Relaxed structures from a DFT study of WF6 adsorbed on Si0.5Ge0.5(100)-(2×1), with one Cl on each dimer atom

They can include metastable forms and reference structures, such as a clean host or a free molecule. Learned potentials proposed many of the starting structures, and made any amorphous part.

A slab (Cl8F6Ge28H16Si28W), relaxed in r2SCAN+rVV10 with the first 32 atoms held:
87
Lattice="11.0667 0 0 0 11.0667 0 0 0 32" pbc="T T F"
H 3.596 0.844 5.008
H 9.13 0.837 5.006
H 4.705 1.918 5.013
H 10.255 1.961 5.027
H 0.814 3.579 5.035
H 6.37 3.603 5.013
H 1.926 4.693 5.019
H 7.489 4.716 5.039
H 9.122 6.337 5.039
H 3.593 6.367 5
H 4.722 7.495 5.027
H 10.248 7.492 5.04
H 0.82 9.111 5.042
H 6.348 9.117 5.04
H 1.931 10.231 5.012
H 7.464 10.232 5.009
Ge 2.767 0 5.954
Ge 8.3 0 5.954
Si 0 2.767 5.954
Ge 5.533 2.767 5.954
Ge 2.767 5.533 5.954
Si 8.3 5.533 5.954
Si 0 8.3 5.954
Si 5.533 8.3 5.954
Si 1.383 1.383 7.337
Ge 6.917 1.383 7.337
Si 4.15 4.15 7.337
Ge 9.683 4.15 7.337
Si 1.383 6.917 7.337
Si 6.917 6.917 7.337
Ge 4.15 9.683 7.337
Ge 9.683 9.683 7.337
Si 2.727 2.804 8.668
Si 0.05 5.513 8.696
Ge 5.537 5.531 8.718
Ge 2.754 8.277 8.733
Si 8.257 8.304 8.68
Si 5.546 11.05 8.71
Ge 11.065 0.045 8.755
Ge 8.329 2.744 8.78
Ge 4.117 1.386 9.992
Ge 9.662 6.9 9.977
Si 1.397 9.699 10.05
Si 1.37 4.125 10.121
Si 6.934 4.161 10.066
Si 9.71 1.401 10.216
Ge 4.164 6.919 10.21
Ge 6.904 9.668 10.157
Ge 5.538 2.774 11.386
Si 8.285 5.546 11.362
Ge 11.053 8.321 11.357
Si 2.764 11.051 11.363
Si 0.034 2.766 11.56
Ge 2.734 5.486 11.595
Si 5.538 8.307 11.627
Ge 8.331 11.065 11.62
Si 1.433 1.289 12.81
Ge 9.654 4.235 12.847
Si 6.975 6.846 12.836
Si 4.098 9.77 12.835
Ge 1.295 6.963 12.908
Si 9.773 9.627 12.887
Ge 6.83 1.417 12.953
Ge 4.221 4.097 12.958
Si 5.004 0.431 14.14
Ge 3.248 2.177 14.12
Ge 7.781 3.333 14.142
Si 6.046 5.111 14.135
Si 10.551 6.039 14.14
Ge 8.817 7.78 14.081
Ge 2.246 8.876 14.083
Si 0.48 10.602 14.072
Cl 11.049 0.024 15.995
Cl 5.549 5.782 16.006
Cl 5.506 10.844 16.015
Cl 2.488 2.71 16.076
Cl 8.492 2.835 16.124
Cl 11.016 5.574 16.074
Cl 8.29 8.313 16.11
Cl 2.729 8.39 16.135
F 5.481 2.781 16.855
F 4.199 1.447 18.693
F 6.794 1.511 18.708
W 5.464 2.779 18.7
F 4.134 4.049 18.683
F 6.73 4.111 18.719
F 5.446 2.779 20.537

A slab (Cl8F6Ge28H16Si28W), relaxed in r2SCAN+rVV10 with the first 32 atoms held:
87
Lattice="11.0667 0 0 0 11.0667 0 0 0 32" pbc="T T F"
H 3.596 0.844 5.008
H 9.13 0.837 5.006
H 4.705 1.918 5.013
H 10.255 1.961 5.027
H 0.814 3.579 5.035
H 6.37 3.603 5.013
H 1.926 4.693 5.019
H 7.489 4.716 5.039
H 9.122 6.337 5.039
H 3.593 6.367 5
H 4.722 7.495 5.027
H 10.248 7.492 5.04
H 0.82 9.111 5.042
H 6.348 9.117 5.04
H 1.931 10.231 5.012
H 7.464 10.232 5.009
Ge 2.767 0 5.954
Ge 8.3 0 5.954
Si 0 2.767 5.954
Ge 5.533 2.767 5.954
Ge 2.767 5.533 5.954
Si 8.3 5.533 5.954
Si 0 8.3 5.954
Si 5.533 8.3 5.954
Si 1.383 1.383 7.337
Ge 6.917 1.383 7.337
Si 4.15 4.15 7.337
Ge 9.683 4.15 7.337
Si 1.383 6.917 7.337
Si 6.917 6.917 7.337
Ge 4.15 9.683 7.337
Ge 9.683 9.683 7.337
Si 2.724 2.808 8.666
Si 0.046 5.516 8.698
Ge 5.533 5.534 8.716
Ge 2.751 8.281 8.736
Si 8.26 8.301 8.683
Si 5.549 11.047 8.708
Ge 0.002 0.041 8.758
Ge 8.332 2.74 8.778
Ge 4.117 1.385 9.977
Ge 9.663 6.901 9.992
Si 1.365 4.13 10.121
Si 6.935 4.161 10.052
Si 1.398 9.699 10.065
Si 9.715 1.397 10.216
Ge 4.16 6.924 10.21
Ge 6.907 9.664 10.158
Ge 5.537 2.774 11.36
Si 8.275 5.536 11.363
Ge 11.054 8.321 11.384
Si 2.775 11.061 11.364
Si 0.034 2.766 11.56
Ge 2.723 5.498 11.596
Si 5.537 8.307 11.627
Ge 8.342 11.056 11.62
Si 1.44 1.296 12.81
Ge 9.648 4.229 12.849
Si 6.97 6.84 12.835
Si 4.103 9.775 12.837
Ge 6.832 1.415 12.918
Ge 4.219 4.099 12.924
Ge 1.293 6.967 12.945
Si 9.774 9.626 12.918
Si 5.013 0.453 14.122
Ge 3.27 2.186 14.103
Ge 7.759 3.323 14.123
Si 6.037 5.089 14.116
Ge 8.797 7.772 14.099
Ge 2.263 8.889 14.106
Si 0.484 10.628 14.089
Si 10.542 6.017 14.16
Cl 11.024 0.249 15.948
Cl 11.022 5.369 16.042
Cl 5.554 5.585 16.04
Cl 2.744 2.69 16.138
Cl 8.049 8.335 16.053
Cl 2.962 8.376 16.091
Cl 5.494 11.05 16.052
Cl 8.244 2.845 16.174
F 11.033 8.36 16.869
F 1.279 7.125 18.743
F 9.749 7.072 18.734
W 11.021 8.399 18.713
F 1.224 9.727 18.698
F 9.695 9.672 18.675
F 11.009 8.435 20.55

A slab (Cl8F6Ge28H16Si28W), relaxed in r2SCAN+rVV10 with the first 32 atoms held:
87
Lattice="11.0667 0 0 0 11.0667 0 0 0 32" pbc="T T F"
H 3.596 0.844 5.008
H 9.13 0.837 5.006
H 4.705 1.918 5.013
H 10.255 1.961 5.027
H 0.814 3.579 5.035
H 6.37 3.603 5.013
H 1.926 4.693 5.019
H 7.489 4.716 5.039
H 9.122 6.337 5.039
H 3.593 6.367 5
H 4.722 7.495 5.027
H 10.248 7.492 5.04
H 0.82 9.111 5.042
H 6.348 9.117 5.04
H 1.931 10.231 5.012
H 7.464 10.232 5.009
Ge 2.767 0 5.954
Ge 8.3 0 5.954
Si 0 2.767 5.954
Ge 5.533 2.767 5.954
Ge 2.767 5.533 5.954
Si 8.3 5.533 5.954
Si 0 8.3 5.954
Si 5.533 8.3 5.954
Si 1.383 1.383 7.337
Ge 6.917 1.383 7.337
Si 4.15 4.15 7.337
Ge 9.683 4.15 7.337
Si 1.383 6.917 7.337
Si 6.917 6.917 7.337
Ge 4.15 9.683 7.337
Ge 9.683 9.683 7.337
Si 2.726 2.804 8.669
Si 0.049 5.513 8.697
Ge 5.537 5.532 8.719
Ge 2.754 8.278 8.735
Si 8.257 8.304 8.681
Si 5.545 11.05 8.712
Ge -0.001 0.044 8.757
Ge 8.329 2.744 8.781
Ge 4.116 1.386 9.993
Ge 9.661 6.9 9.982
Si 1.368 4.126 10.123
Si 6.935 4.163 10.067
Si 1.398 9.7 10.054
Si 9.711 1.401 10.218
Ge 4.164 6.921 10.211
Ge 6.904 9.668 10.159
Ge 5.537 2.775 11.385
Si 8.284 5.545 11.368
Ge 11.053 8.322 11.362
Si 2.766 11.053 11.369
Si 0.033 2.767 11.564
Ge 2.732 5.489 11.596
Si 5.537 8.308 11.63
Ge 8.333 11.065 11.621
Si 1.432 1.291 12.816
Si 6.974 6.847 12.842
Si 4.1 9.771 12.844
Ge 9.653 4.235 12.855
Ge 1.294 6.966 12.914
Si 9.773 9.628 12.892
Ge 6.832 1.419 12.95
Ge 4.22 4.099 12.954
Si 5.008 0.438 14.142
Ge 3.252 2.179 14.12
Ge 7.775 3.334 14.145
Si 6.043 5.109 14.136
Si 10.551 6.039 14.148
Ge 8.816 7.781 14.089
Ge 2.246 8.879 14.092
Si 0.479 10.605 14.079
Cl 11.042 0.044 15.997
Cl 5.553 5.745 16.02
Cl 5.502 10.902 16.035
Cl 2.552 2.693 16.103
Cl 8.429 2.849 16.15
Cl 11.023 5.56 16.077
Cl 8.277 8.319 16.114
Cl 2.741 8.395 16.141
F 5.483 2.809 17.176
F 4.659 1.151 18.998
W 5.438 2.816 19.015
F 3.774 3.597 18.98
F 6.216 4.482 19.021
F 7.102 2.035 19.062
F 5.396 2.824 20.852
